Relaxed structures from a DFT study of the aqueous equilibrium [Ti(H2O)6]³⁺ + NH3 ⇌ [Ti(NH3)(H2O)5]³⁺ + H2O

They can include metastable forms and fragments. Learned potentials proposed many of the starting structures.

A dissolved species (13 H, 1 N, 5 O and 1 Ti atoms, charge +3, doublet), relaxed in B3LYP-D4 in a continuum of water:
20
pbc="F F F"
Ti 0.131 -0.079 0.001
N -1.723 0.949 0.393
H -1.745 1.364 1.33
H -2.53 0.32 0.328
H -1.886 1.709 -0.276
O 1.159 1.679 0.173
O -0.788 -1.893 -0.193
O 1.953 -1.028 -0.385
O -0.189 0.292 -1.996
O 0.306 -0.403 2.024
H -0.142 -1.115 2.511
H -0.893 -2.555 0.511
H 1.577 2.019 0.982
H 2.735 -0.534 -0.688
H 0.009 1.127 -2.451
H 1.99 -1.913 -0.788
H 1.301 2.325 -0.539
H -1.164 -2.257 -1.013
H -0.719 -0.262 -2.594
H 0.619 0.253 2.67

A dissolved species (15 H, 1 N, 6 O and 1 Ti atoms, charge +3, doublet), relaxed in B3LYP-D4 in a continuum of water:
23
pbc="F F F"
Ti -0.081 -0.076 -0.001
N 1.654 1.243 -0.003
H 1.402 2.226 -0.143
H 2.313 1 -0.749
H 2.179 1.199 0.876
O 1.367 -1.402 0.914
O -0.407 0.71 -1.929
O -1.416 1.595 0.307
O -1.773 -1.269 0.169
O -0.176 0.298 2.118
O 0.431 -1.676 -1.393
H 1.186 -2.355 0.863
H 1.758 -1.236 1.788
H -0.678 1.632 -2.076
H 0.129 0.439 -2.693
H -2.351 1.484 0.066
H -1.167 2.498 0.044
H -1.814 -2.223 -0.011
H -2.569 -1.025 0.671
H -0.882 0.924 2.35
H -0.24 -0.446 2.74
H -0.185 -1.875 -2.118
H 1.32 -1.665 -1.787

A dissolved species (13 H, 1 N, 5 O and 1 Ti atoms, charge +3, doublet), relaxed in B3LYP-D4 in a continuum of water:
20
pbc="F F F"
Ti 0.004 -0.097 0.119
N 0.009 1.498 -1.333
H -0.562 2.294 -1.032
H -0.355 1.194 -2.242
H 0.955 1.86 -1.499
O -2.035 -0.028 0.232
O -0.036 -1.611 1.558
O -0.125 -1.437 -1.432
O 2.038 -0.268 0.081
O 0.16 1.357 1.566
H -2.655 -0.452 -0.385
H -2.551 0.459 0.897
H 0.715 -2.217 1.682
H -0.848 -2.106 1.76
H 0.625 -1.778 -1.948
H -0.947 -1.738 -1.856
H 2.554 -0.774 -0.57
H 2.656 0.133 0.716
H 0.982 1.826 1.785
H -0.584 1.885 1.903

A dissolved species (15 H, 1 N, 6 O and 1 Ti atoms, charge +3, doublet), relaxed in B3LYP-D4 in a continuum of water:
23
pbc="F F F"
Ti 0.032 -0.021 -0.008
N 0.921 -0.81 -1.842
H 1.735 -1.405 -1.654
H 1.243 -0.061 -2.461
H 0.254 -1.375 -2.375
O -0.442 -2.174 -0.092
O -1.201 0.861 -1.506
O -0.372 1.929 0.854
O -1.882 -0.285 0.936
O 1.892 1.019 -0.244
O 0.931 -0.617 1.752
H 0.282 -2.822 -0.077
H -1.059 -2.449 0.607
H -1.562 1.747 -1.335
H -1.913 0.342 -1.917
H 0.354 2.502 1.151
H -1.089 2.03 1.501
H -2.647 0.228 0.627
H -1.918 -0.282 1.908
H 2.042 1.64 -0.976
H 2.32 1.404 0.539
H 0.64 -1.378 2.282
H 1.439 -0.024 2.33

A dissolved species with 12 outer waters (37 H, 1 N, 17 O and 1 Ti atoms, charge +3, doublet), relaxed in B3LYP-D4 in a continuum of water:
56
pbc="F F F"
Ti -1.343 -0.589 1.254
N -2.986 -0.602 2.685
H -2.745 -1.089 3.554
H -3.818 -1.064 2.305
H -3.271 0.348 2.945
O -0.597 1.171 1.967
O -1.907 -2.479 0.59
O 0.04 -0.593 -0.279
O -2.719 0.286 -0.051
O -0.132 -1.546 2.612
H 0.184 -2.457 2.387
H -1.227 -3.186 0.689
H 0.141 1.094 2.628
H 0.591 0.244 -0.437
H -2.477 1.122 -0.543
H -0.257 -0.889 -1.189
H -0.473 2.017 1.443
H -2.332 -2.522 -0.303
H -3.049 -0.355 -0.726
H 0.555 -1.021 3.099
O -0.079 1.48 -3.08
H 0.2 1.967 -3.893
H 0.66 1.542 -2.437
O 3.846 0.817 2.843
H 3.863 0.536 1.895
H 4.492 0.248 3.289
O -0.679 -1.118 -2.787
H -0.471 -0.191 -3.08
H -0.1 -1.705 -3.297
O 1.332 0.403 3.677
H 2.282 0.551 3.409
H 1.281 0.601 4.624
O 0.576 2.808 -5.386
H 1.382 2.479 -5.816
H 0.74 3.756 -5.257
O 0.363 -3.853 1.354
H 0.563 -4.752 1.656
H 1.147 -3.542 0.848
O -1.97 2.45 -1.413
H -2.655 2.982 -1.845
H -1.351 2.147 -2.131
O 1.532 1.473 -0.795
H 2.398 1.164 -0.439
H 1.22 2.228 -0.255
O -3.062 -1.836 -1.735
H -2.291 -1.637 -2.32
H -3.764 -2.199 -2.296
O 2.25 -2.298 -0.007
H 2.445 -2.663 -0.885
H 1.452 -1.737 -0.137
O -0.19 3.279 0.452
H -0.266 4.178 0.806
H -0.893 3.178 -0.237
O 3.704 0.101 0.204
H 4.543 0.077 -0.283
H 3.32 -0.804 0.124

A dissolved species with 12 outer waters (37 H, 1 N, 17 O and 1 Ti atoms, charge +3, doublet), relaxed in B3LYP-D4 in a continuum of water:
56
pbc="F F F"
Ti 1.222 -0.903 -0.225
N -0.82 -0.14 0.042
H -0.945 0.263 0.972
H -1.54 -0.857 -0.066
H -1.038 0.597 -0.629
O 1.744 1.071 0.163
O 0.247 -2.727 -0.567
O 3.083 -1.617 -0.502
O 1.036 -0.434 -2.254
O 1.258 -1.307 1.8
H 0.568 -1.964 2.083
H -0.265 -3.037 0.221
H 1.514 1.384 1.073
H 3.454 -1.623 -1.435
H 0.918 0.539 -2.419
H 3.525 -2.324 0.062
H 1.425 1.723 -0.51
H -0.354 -2.699 -1.351
H 0.287 -0.93 -2.687
H 1.195 -0.498 2.372
O -2.011 2.326 -1.825
H -2.165 2.623 -0.891
H -2.438 2.992 -2.385
O -1.744 1.304 2.876
H -1.992 1.958 2.173
H -2.095 1.664 3.704
O -3.075 -0.169 -2.519
H -3.699 -0.418 -1.82
H -2.728 0.713 -2.248
O -0.788 -3.015 1.932
H -1.555 -2.427 2.17
H -0.871 -3.81 2.479
O -2.148 3.061 0.813
H -1.282 3.543 0.866
H -2.826 3.73 0.995
O -1.066 -1.955 -2.839
H -1.844 -1.343 -2.731
H -1.218 -2.45 -3.658
O -2.764 -1.291 2.599
H -3.481 -1.25 1.948
H -2.433 -0.365 2.672
O 0.71 2.215 -2.069
H 1.074 2.917 -2.628
H -0.27 2.358 -2.033
O 3.673 -1.344 -3.051
H 2.757 -1.023 -3.164
H 3.73 -2.148 -3.59
O 0.986 1.183 2.762
H 0.01 1.299 2.892
H 1.419 1.612 3.515
O 0.316 4.207 0.909
H 0.526 4.6 1.77
H 0.425 4.934 0.276
O 4.229 -3.462 0.96
H 3.604 -4.172 1.179
H 4.518 -3.115 1.82

A dissolved species (12 H, 6 O and 1 Ti atoms, charge +3, doublet), relaxed in B3LYP-D4 in a continuum of water:
19
pbc="F F F"
Ti 0.009 -0.006 0.026
O 1.773 -0.415 -0.959
O -1.755 0.403 1.005
O 0.93 1.003 1.554
O -1.161 -0.958 -1.362
O -0.032 1.715 -1.087
O 0.316 -1.78 1.006
H 1.118 0.633 2.434
H 0.906 -1.896 1.77
H -2.633 0.299 0.599
H -1.517 -1.858 -1.271
H 2.039 0.035 -1.779
H -0.345 1.777 -2.005
H 1.009 1.97 1.609
H -1.608 -0.527 -2.111
H -1.828 1.033 1.742
H 2.2 -1.289 -0.938
H 0.474 2.52 -0.883
H 0.104 -2.659 0.649

A dissolved species (14 H, 7 O and 1 Ti atoms, charge +3, doublet), relaxed in B3LYP-D4 in a continuum of water:
22
pbc="F F F"
Ti 0.028 -0.015 0.006
O 1.793 -1.042 -0.747
O 0.674 1.828 0.698
O 0.991 -0.863 1.71
O -1.719 0.856 -0.852
O -1.408 -0.027 1.599
O 0.683 0.923 -1.833
O -0.754 -1.864 -0.533
H 2.084 -1.873 -0.335
H 2.594 -0.509 -0.888
H 0.528 2.14 1.606
H 1.418 2.33 0.325
H 0.59 -0.653 2.57
H 1.956 -0.816 1.818
H -1.814 0.933 -1.816
H -2.598 0.651 -0.495
H -1.682 0.822 1.987
H -2.214 -0.564 1.508
H 0.387 1.823 -2.048
H 0.618 0.406 -2.654
H -0.511 -2.336 -1.347
H -1.646 -2.151 -0.277

A dissolved species (12 H, 6 O and 1 Ti atoms, charge +3, doublet), relaxed in B3LYP-D4 in a continuum of water:
19
pbc="F F F"
Ti 0.007 -0.008 -0.029
O 0.23 1.131 1.66
O -0.216 1.696 -1.15
O -2.052 -0.019 0.075
O 0.074 -1.147 -1.728
O -0.077 -1.709 1.112
O 2.058 0.014 -0.13
H 0.2 -2.111 -1.745
H -2.594 0.764 -0.125
H 2.594 -0.488 -0.766
H -0.469 1.706 -2.089
H 0.362 2.094 1.674
H -0.264 -2.601 0.774
H -0.162 -1.725 2.08
H -2.54 -0.572 0.71
H 2.647 0.415 0.532
H 0.205 -0.809 -2.63
H -0.386 2.581 -0.783
H 0.383 0.789 2.558

A dissolved species (14 H, 7 O and 1 Ti atoms, charge +3, doublet), relaxed in B3LYP-D4 in a continuum of water:
22
pbc="F F F"
Ti -0.022 0.013 0.017
O -0.493 -1.889 -0.861
O 0.514 -1.033 1.727
O -0.63 1.411 1.57
O 1.809 -0.654 -0.843
O -0.61 0.911 -1.753
O -2.091 -0.367 0.386
O 1.28 1.744 -0.016
H -0.453 -1.98 -1.829
H -0.097 -2.695 -0.489
H 0.749 -1.976 1.719
H 0.937 -0.626 2.501
H -0.846 2.317 1.291
H -1.301 1.155 2.224
H 2.653 -0.251 -0.579
H 1.974 -1.602 -0.971
H -1.198 0.491 -2.402
H -0.62 1.869 -1.913
H -2.498 -1.034 -0.191
H -2.726 0.362 0.486
H 1.875 1.882 0.74
H 1.794 1.951 -0.815

A dissolved species (12 H, 6 O and 1 Ti atoms, charge +3, doublet), relaxed in B3LYP-D4 in a continuum of water:
19
pbc="F F F"
Ti -0.013 -0.025 0.002
O 1.216 0.856 -1.38
O 0.262 1.552 1.282
O -1.552 0.878 -1.026
O -0.056 -1.739 -1.121
O 1.523 -0.926 1.034
O -1.474 -0.774 1.231
H -1.904 -0.269 1.943
H 2.109 -0.455 1.651
H -0.062 1.589 2.198
H -1.424 1.586 -1.681
H 1.363 0.526 -2.283
H -0.435 -2.585 -0.828
H 0.92 2.258 1.164
H 1.529 1.776 -1.34
H -2.468 0.918 -0.703
H 0.533 -1.917 -1.874
H 1.982 -1.725 0.723
H -2.05 -1.525 1.007

A dissolved species (14 H, 7 O and 1 Ti atoms, charge +3, doublet), relaxed in B3LYP-D4 in a continuum of water:
22
pbc="F F F"
Ti 0.024 0 -0.003
O 0.35 -2.036 0.278
O -0.366 2.036 -0.056
O -0.27 0.348 -2.126
O 1.571 0.458 1.395
O -2.007 -0.497 -0.398
O 1.896 -0.317 -1.06
O -0.887 -0.002 1.928
H 0.67 -2.634 -0.417
H -0.159 -2.565 0.914
H -0.492 2.572 0.744
H -0.101 2.633 -0.776
H -0.142 -0.408 -2.723
H -1.07 0.808 -2.431
H 1.288 0.809 2.256
H 2.363 0.953 1.124
H -2.27 -0.89 -1.247
H -2.547 -0.921 0.29
H 2.253 0.432 -1.566
H 2.649 -0.721 -0.597
H -1.448 0.747 2.194
H -1.307 -0.806 2.278

A dissolved species (12 H, 6 O and 1 Ti atoms, charge +3, doublet), relaxed in B3LYP-D4 in a continuum of water:
19
pbc="F F F"
Ti 0.001 0.001 -0.031
O 0.224 1.143 1.656
O -0.205 1.7 -1.159
O -2.058 -0.01 0.07
O 0.068 -1.127 -1.739
O -0.09 -1.7 1.112
O 2.055 0.004 -0.12
H 0.235 -2.084 -1.767
H -2.602 0.766 -0.149
H 2.571 -0.566 -0.717
H -0.43 1.712 -2.105
H 0.345 2.107 1.665
H -0.29 -2.591 0.779
H -0.165 -1.715 2.081
H -2.549 -0.556 0.708
H 2.631 0.291 0.609
H 0.18 -0.774 -2.639
H -0.338 2.596 -0.805
H 0.417 0.804 2.547

A dissolved species with 12 outer waters (36 H, 18 O and 1 Ti atoms, charge +3, doublet), relaxed in B3LYP-D4 in a continuum of water:
55
pbc="F F F"
Ti -0.358 0.836 0.318
O -0.44 2.184 1.909
O -0.301 2.454 -0.942
O -2.409 0.757 0.121
O -0.194 -0.485 -1.252
O -0.484 -0.633 1.725
O 1.692 0.876 0.427
H 0.064 -1.443 -1.15
H -2.796 1.048 -0.746
H 2.238 0.704 -0.391
H -0.584 2.524 -1.894
H -0.169 3.115 1.731
H -0.717 -1.601 1.595
H -0.199 -0.438 2.647
H -2.836 -0.13 0.338
H 2.213 0.628 1.236
H 0.141 -0.184 -2.137
H -0.151 3.348 -0.555
H -0.073 1.867 2.77
O -3.456 1.436 -2.301
H -4.183 2.078 -2.238
H -3.854 0.648 -2.706
O -3.457 -1.604 0.663
H -3.982 -1.946 -0.076
H -2.699 -2.23 0.76
O -1.152 2.381 -3.45
H -1.263 3.186 -3.978
H -2.058 2.068 -3.213
O -1.166 -3.064 1.094
H -0.523 -3.221 0.365
H -1.099 -3.825 1.722
O 0.56 0.64 3.88
H 0.485 0.606 4.845
H 1.512 0.518 3.661
O 0.604 -3.019 -0.999
H 0.455 -3.565 -1.786
H 1.584 -2.849 -0.961
O 2.956 0.334 -1.841
H 3.735 0.844 -2.109
H 2.282 0.459 -2.549
O 0.15 4.564 0.727
H -0.464 5.312 0.809
H 1.037 4.956 0.76
O 0.792 0.466 -3.558
H 0.135 1.189 -3.695
H 0.745 -0.101 -4.343
O 3.016 0.275 2.692
H 3.386 -0.622 2.739
H 3.76 0.868 2.887
O 3.203 -2.309 -0.98
H 3.176 -1.376 -1.295
H 3.596 -2.266 -0.095
O -1.076 -5.125 2.892
H -1.091 -6.005 2.482
H -0.28 -5.128 3.447

A dissolved species with 12 outer waters (36 H, 18 O and 1 Ti atoms, charge +3, doublet), relaxed in B3LYP-D4 in a continuum of water:
55
pbc="F F F"
Ti 0.867 -0.069 0.429
O 0.973 1.281 2.018
O 0.837 1.519 -0.887
O -1.195 0.078 0.384
O 1.032 -1.454 -1.072
O 0.669 -1.578 1.826
O 2.936 -0.095 0.457
H 0.364 -2.18 -1.208
H -1.621 0.98 0.395
H 3.416 -0.032 -0.439
H 0.369 1.436 -1.77
H 0.693 2.207 1.812
H 0.124 -2.385 1.612
H 0.41 -1.264 2.731
H -1.741 -0.507 1.006
H 3.381 0.514 1.069
H 1.357 -1.178 -1.974
H 0.634 2.399 -0.489
H 0.569 0.978 2.87
O 1.861 -0.502 -3.421
H 1.892 -1.077 -4.2
H 1.082 0.1 -3.537
O 0.02 -0.203 4.048
H -0.917 -0.184 4.297
H 0.53 -0.303 4.894
O -2.388 2.487 0.428
H -3.063 2.564 1.121
H -2.848 2.699 -0.401
O -1.001 -3.556 1.177
H -0.924 -4.475 1.477
H -1.035 -3.577 0.19
O -2.138 -0.799 -2.137
H -1.911 -0.474 -1.238
H -3.097 -0.682 -2.222
O 4.047 0.134 -1.87
H 4.755 -0.505 -2.044
H 3.333 -0.08 -2.517
O -0.957 -3.18 -1.514
H -1.539 -2.459 -1.86
H -0.879 -3.841 -2.219
O 0.12 3.526 0.795
H -0.852 3.389 0.714
H 0.268 4.48 0.879
O -2.643 -1.479 1.895
H -2.171 -2.333 1.758
H -2.533 -1.275 2.836
O 1.43 -0.494 6.351
H 2.051 -1.239 6.317
H 1.984 0.276 6.558
O -1.178 3.039 -4.865
H -1.225 2.767 -5.796
H -2.062 3.388 -4.67
O -0.332 1.039 -3.203
H -0.681 1.743 -3.803
H -1.077 0.436 -2.983

A dissolved species (13 H, 1 N, 5 O and 1 Ti atoms, charge +3, doublet), relaxed in B3LYP-D4 in a continuum of water:
20
pbc="F F F"
Ti 0.152 -0.017 0.012
N -1.894 0.583 -0.311
H -2.055 0.906 -1.27
H -2.17 1.351 0.31
H -2.549 -0.187 -0.14
O -0.548 -1.393 1.37
O 0.708 1.418 -1.35
O 0.427 1.324 1.528
O -0.007 -1.394 -1.491
O 2.127 -0.648 0.272
H -0.386 -2.286 -1.408
H 0.801 2.366 -1.154
H -0.875 -2.283 1.155
H 2.624 -0.472 1.09
H 0.226 1.17 2.467
H 0.243 -1.254 -2.42
H 2.446 -1.491 -0.092
H -0.751 -1.213 2.304
H 0.833 2.203 1.443
H 0.648 1.316 -2.316

A dissolved species (13 H, 1 N, 5 O and 1 Ti atoms, charge +3, doublet), relaxed in B3LYP-D4 in a continuum of water:
20
pbc="F F F"
Ti -0.039 -0.071 -0.13
N 0.906 0.887 1.553
H 0.77 1.903 1.543
H 0.526 0.547 2.443
H 1.918 0.723 1.578
O -0.19 1.687 -1.16
O 1.817 -0.361 -0.956
O -0.989 -1.039 -1.722
O 0.087 -1.883 0.809
O -1.833 0.315 0.796
H -0.558 -2.248 1.439
H 2.442 -1.064 -0.711
H 0.459 2.025 -1.801
H -2.225 -0.207 1.516
H -1.486 -0.54 -2.393
H -1.434 -1.896 -1.607
H -2.353 1.131 0.699
H -0.909 2.337 -1.081
H 0.8 -2.533 0.691
H 2.291 0.286 -1.505

A dissolved species (15 H, 1 N, 6 O and 1 Ti atoms, charge +3, doublet), relaxed in B3LYP-D4 in a continuum of water:
23
pbc="F F F"
Ti -0.078 0.043 -0.07
N 1.444 -0.98 1.107
H 2.326 -1.079 0.595
H 1.152 -1.925 1.372
H 1.666 -0.486 1.977
O 0.142 1.853 1.097
O 0.768 -1.198 -1.629
O -1.494 -1.529 -0.609
O -1.394 1.145 -1.236
O -1.288 -0.252 1.634
O 1.564 1.159 -0.903
H 0.523 1.831 1.992
H -0.61 2.469 1.134
H 0.197 -1.404 -2.387
H 1.67 -1.095 -1.972
H -1.289 -2.44 -0.34
H -2.438 -1.395 -0.418
H -1.983 0.788 -1.922
H -1.364 2.11 -1.341
H -1.12 0.209 2.472
H -1.66 -1.124 1.851
H 1.616 2.058 -0.537
H 1.651 1.241 -1.867

A dissolved species with 12 outer waters (37 H, 1 N, 17 O and 1 Ti atoms, charge +3, doublet), relaxed in B3LYP-D4 in a continuum of water:
56
pbc="F F F"
Ti -0.696 0.331 -0.674
N -2.708 1 -1.231
H -2.841 1.01 -2.246
H -2.909 1.948 -0.898
H -3.434 0.391 -0.842
O -1.613 -1.146 0.477
O 0.027 1.837 -1.868
O -0.783 1.586 0.97
O -0.651 -0.889 -2.307
O 1.153 -0.334 -0.115
H -1.18 -1.727 -2.463
H 0.581 2.614 -1.549
H -1.362 -2.101 0.348
H 1.606 -0.064 0.745
H -1.085 1.131 1.804
H -0.277 -0.537 -3.154
H 1.421 -1.269 -0.32
H -1.637 -0.949 1.45
H -0.015 2.171 1.217
H 0.275 1.598 -2.796
O 0.892 -0.657 4.207
H 1.041 -0.22 5.061
H 1.044 -1.601 4.38
O 1.446 2.906 1.634
H 1.465 3.482 2.413
H 1.903 2.062 1.889
O -1.458 1.382 -6.111
H -1.25 2.218 -6.558
H -1.574 0.743 -6.832
O -1.945 -3.168 -2.534
H -2.91 -3.082 -2.479
H -1.662 -3.502 -1.65
O 1.444 3.838 -0.925
H 2.333 3.895 -1.306
H 1.574 3.565 0.015
O -1.498 -0.072 2.927
H -2.259 0.024 3.549
H -0.706 -0.305 3.463
O 0.378 0.63 -4.26
H 1.235 0.471 -4.682
H -0.245 0.903 -4.983
O 1.769 -2.908 -0.63
H 2.035 -3.086 -1.547
H 2.489 -3.263 -0.084
O -3.683 0.224 4.548
H -3.56 0.864 5.267
H -3.947 -0.596 4.997
O 4.962 -0.331 2.195
H 5.507 0.204 2.794
H 5.401 -0.254 1.332
O 2.332 0.412 2.101
H 3.287 0.161 2.152
H 1.888 0.009 2.884
O -0.824 -3.64 -0.077
H 0.144 -3.526 -0.236
H -0.919 -4.384 0.537

A dissolved species with 12 outer waters (37 H, 1 N, 17 O and 1 Ti atoms, charge +3, doublet), relaxed in B3LYP-D4 in a continuum of water:
56
pbc="F F F"
Ti -1.367 0.621 -1.079
N -3.131 1.555 -1.949
H -3.068 1.634 -2.968
H -3.292 2.501 -1.588
H -3.978 1.014 -1.747
O -2.507 -0.035 0.531
O -0.161 1.386 -2.603
O -0.931 2.355 -0.025
O -1.669 -1.04 -2.21
O 0.265 -0.285 -0.2
H -2.259 -1.834 -2.017
H 0.598 1.916 -2.259
H -2.503 -1.01 0.743
H 0.579 0.09 0.684
H -1.076 2.302 0.957
H -0.987 -1.258 -2.89
H 0.231 -1.275 -0.05
H -2.267 0.443 1.368
H -0.026 2.714 -0.213
H 0.178 0.71 -3.239
O -3.243 -3.014 -1.542
H -3.007 -3.88 -1.91
H -2.995 -3.055 -0.587
O 0.5 -0.945 -3.837
H 1.327 -1.049 -3.315
H 0.706 -1.208 -4.747
O 2.364 -1.99 2.137
H 3.079 -1.659 1.539
H 2.803 -2.512 2.825
O -1.411 1.508 2.45
H -0.512 1.14 2.596
H -1.731 1.885 3.305
O -2.419 2.573 4.766
H -2.553 1.918 5.47
H -1.863 3.257 5.173
O 2.489 -0.588 -1.895
H 1.717 -0.357 -1.33
H 2.8 0.262 -2.243
O -2.323 -2.66 1
H -2.642 -3.051 1.828
H -1.35 -2.826 0.96
O 3.206 1.787 0.866
H 3.67 0.934 0.683
H 3.869 2.376 1.257
O 1.139 0.507 2.148
H 1.554 -0.353 2.383
H 1.887 1.084 1.863
O 0.352 -2.824 0.52
H 1.104 -2.681 1.152
H 0.647 -3.501 -0.109
O 4.061 -0.78 0.352
H 4.982 -1.042 0.201
H 3.611 -0.834 -0.527
O 1.52 2.856 -1.022
H 1.837 3.743 -1.25
H 2.195 2.476 -0.405
